Relaxed crystal structures

RbPdF6 (R-3), relaxed in r2SCAN:
{"group": "R-3", "cell": {"a": 7.484, "c": 7.509}, "sites": [["Rb", "3b", 0, 0, 0.5], ["Pd", "3a", 0, 0, 0], ["F", "18f", 0.1749, -0.0481, 0.147]]}
